Relaxed structures: P-3m1 Ta2C(0001) on Pnma IrSi(010)

4 cells of Ta2C(0001) on 1 of IrSi(010), with [1-100] along [100]; the film is strained by +2.9% and +0.6% in the plane and −1.0% along its normal. The learned potential PET-MAD placed the film on the substrate, for up to three pairs of terminations. DFT then relaxed up to 6 Å on each side of the interface, with the rest of the substrate held and the rest of the film rigid, and the same atoms of each slab alone.

The interface (12 C, 16 Ir, 16 Si and 24 Ta atoms), relaxed in r2SCAN+rVV10:
68
Lattice="5.5291 0 0 0 6.2437 0 0 0 40.32" pbc="T T F"
Si 1.036 3.378 7.408
Si 3.8 5.994 7.406
Ir 0.09 1.271 7.531
Ir 2.854 1.856 7.524
Ir 2.785 4.443 8.829
Ir 0.021 4.923 8.829
Si 1.761 0.394 8.948
Si 4.521 2.734 8.951
Ir 5.517 1.284 10.609
Ir 2.751 1.839 10.611
Si 1.008 3.557 10.577
Si 3.772 5.809 10.578
Si 1.762 0.397 12.215
Si 4.526 2.725 12.215
Ir 2.748 4.4 12.215
Ir 5.512 4.966 12.215
Ir 5.514 1.274 13.821
Ir 2.749 1.847 13.822
Si 0.976 3.517 13.838
Si 3.74 5.848 13.838
Si 1.736 0.407 15.441
Si 4.5 2.714 15.44
Ir 2.707 4.385 15.481
Ir 5.472 4.98 15.481
Si 0.96 3.474 17.048
Si 3.725 5.891 17.048
Ir 5.525 1.286 17.103
Ir 2.761 1.835 17.103
Ir 2.636 4.337 18.53
Ir 5.401 5.028 18.53
Si 1.776 0.398 18.67
Si 4.54 2.723 18.67
Ta 0.178 0.805 20.722
Ta 2.942 2.316 20.722
Ta 0.25 3.885 20.793
Ta 3.015 5.479 20.793
C 3.908 0.81 21.996
C 1.143 2.31 21.995
C 3.921 3.89 21.966
C 1.156 5.474 21.966
Ta 2.075 0.783 23.206
Ta 4.839 2.338 23.206
Ta 2.093 3.893 23.197
Ta 4.857 5.471 23.197
Ta 0.261 0.781 25.632
Ta 3.025 2.342 25.632
Ta 0.261 3.903 25.632
Ta 3.025 5.464 25.632
C 3.946 0.782 26.862
C 1.182 2.343 26.862
C 3.946 3.904 26.862
C 1.182 5.465 26.862
Ta 2.104 0.782 28.092
Ta 4.868 2.343 28.092
Ta 2.104 3.904 28.092
Ta 4.868 5.465 28.092
Ta 0.271 0.783 30.506
Ta 3.035 2.344 30.506
Ta 0.271 3.905 30.506
Ta 3.035 5.465 30.506
C 3.958 0.783 31.714
C 1.194 2.344 31.714
C 3.958 3.905 31.714
C 1.194 5.466 31.714
Ta 2.111 0.782 32.944
Ta 4.875 2.343 32.944
Ta 2.111 3.904 32.944
Ta 4.875 5.465 32.944

The strained slab of P-3m1 Ta2C(0001) alone (12 C and 24 Ta atoms), relaxed in r2SCAN+rVV10:
36
Lattice="5.5291 0 0 0 6.2437 0 0 0 25.6" pbc="T T F"
Ta 0.146 0.788 6.701
Ta 2.911 2.349 6.701
Ta 0.146 3.91 6.701
Ta 2.911 5.471 6.701
C 3.837 0.788 7.89
C 1.072 2.349 7.89
C 3.837 3.91 7.89
C 1.072 5.471 7.89
Ta 2.001 0.788 9.121
Ta 4.765 2.349 9.121
Ta 2.001 3.91 9.121
Ta 4.765 5.471 9.121
Ta 0.177 0.788 11.571
Ta 2.942 2.349 11.571
Ta 0.177 3.91 11.571
Ta 2.942 5.471 11.571
C 3.863 0.789 12.801
C 1.099 2.35 12.801
C 3.863 3.911 12.801
C 1.099 5.472 12.801
Ta 2.02 0.789 14.031
Ta 4.785 2.35 14.031
Ta 2.02 3.911 14.031
Ta 4.785 5.471 14.031
Ta 0.188 0.789 16.445
Ta 2.952 2.35 16.445
Ta 0.188 3.911 16.445
Ta 2.952 5.472 16.445
C 3.875 0.79 17.653
C 1.111 2.351 17.653
C 3.875 3.912 17.653
C 1.111 5.473 17.653
Ta 2.028 0.789 18.883
Ta 4.792 2.349 18.883
Ta 2.028 3.91 18.883
Ta 4.792 5.471 18.883
